Relaxed crystal structures

HgSnAs2 (I-42d), relaxed in HSE06+D3:
{"group": "I-42d", "cell": {"a": 6.062, "c": 11.851}, "sites": [["Hg", "4a", 0, 0, 0], ["Sn", "4b", 0, 0, 0.5], ["As", "8d", 0.2529, 0.25, 0.125]]}
